Relaxed structures: P42/mnm TaO2(100) on F-43m GaN(110)

6 cells of TaO2(100) on 6 of GaN(110), with [001] along [1-1-2]; the film is strained by +4.9% and −3.5% in the plane and −1.8% along its normal. The learned potential PET-MAD placed the film on the substrate, for up to three pairs of terminations. DFT then relaxed up to 6 Å on each side of the interface, with the rest of the substrate held and the rest of the film rigid, and the same atoms of each slab alone.

The strained slab of P42/mnm TaO2(100) alone (60 O and 30 Ta atoms), relaxed in r2SCAN+rVV10:
90
Lattice="3.1795 4.4965 0 -12.7181 8.993 0 0 0 25.6" pbc="T T F"
O 0.211 5.726 6.647
O -3.973 8.806 6.647
O -8.256 11.745 6.647
O -0.84 3.167 6.922
O -5.088 6.15 6.923
O -9.33 9.143 6.921
Ta -2.168 2.305 8.005
Ta -4.721 7.692 8.005
Ta -10.654 8.324 8.026
Ta -0.485 4.644 8.083
Ta -6.364 5.323 8.084
Ta -8.94 10.642 8.062
O -2.315 4.165 8.837
O -6.523 7.209 8.837
O -10.77 10.195 8.836
O -0.752 6.496 8.941
O -5.018 9.456 8.942
O -9.268 12.432 8.947
O -0.899 1.484 9.2
O -3.529 6.769 9.206
O -9.391 7.498 9.218
O 0.72 3.75 9.265
O -5.118 4.481 9.262
O -7.741 9.743 9.251
Ta 0.753 1.963 10.396
Ta 2.399 4.297 10.434
Ta -3.424 5.048 10.395
Ta -1.896 7.215 10.434
Ta -7.722 7.963 10.396
Ta -6.077 10.296 10.434
O -3.312 3.228 11.435
O -5.97 8.463 11.436
O -10.219 11.459 11.439
O -1.715 5.439 11.463
O -7.523 6.221 11.464
O -11.758 9.21 11.456
O -0.385 2.847 11.714
O 1.153 5.103 11.708
O -4.638 5.825 11.713
O -3.073 8.121 11.707
O -8.858 8.85 11.713
O -7.327 11.096 11.709
Ta -2.121 2.377 12.822
Ta -0.531 4.625 12.822
Ta -6.36 5.374 12.822
Ta -4.77 7.622 12.822
Ta -10.599 8.372 12.822
Ta -9.01 10.62 12.822
O -2.212 4.123 13.957
O -0.622 6.372 13.957
O -6.451 7.121 13.957
O -4.861 9.369 13.957
O -10.69 10.119 13.957
O -9.101 12.367 13.957
O -0.928 1.531 14.219
O 0.662 3.779 14.219
O -5.167 4.529 14.219
O -3.577 6.777 14.219
O -9.406 7.526 14.219
O -7.817 9.774 14.219
Ta 0.811 1.991 15.232
Ta 2.401 4.239 15.232
Ta -3.429 4.989 15.232
Ta -1.839 7.237 15.232
Ta -7.668 7.986 15.232
Ta -6.078 10.235 15.232
O -3.35 3.245 16.412
O -1.76 5.493 16.412
O -7.589 6.242 16.412
O -6 8.491 16.412
O -11.829 9.24 16.412
O -10.239 11.488 16.412
O -0.306 2.783 16.77
O 1.284 5.031 16.77
O -4.545 5.78 16.77
O -2.956 8.029 16.77
O -8.785 8.778 16.77
O -7.195 11.027 16.77
Ta -2.126 2.384 17.587
Ta -0.536 4.632 17.587
Ta -6.365 5.382 17.587
Ta -4.775 7.63 17.587
Ta -10.604 8.379 17.587
Ta -9.014 10.627 17.587
O -1.551 3.662 18.927
O 0.039 5.91 18.927
O -5.79 6.66 18.927
O -4.201 8.908 18.927
O -10.03 9.658 18.927
O -8.44 11.906 18.927
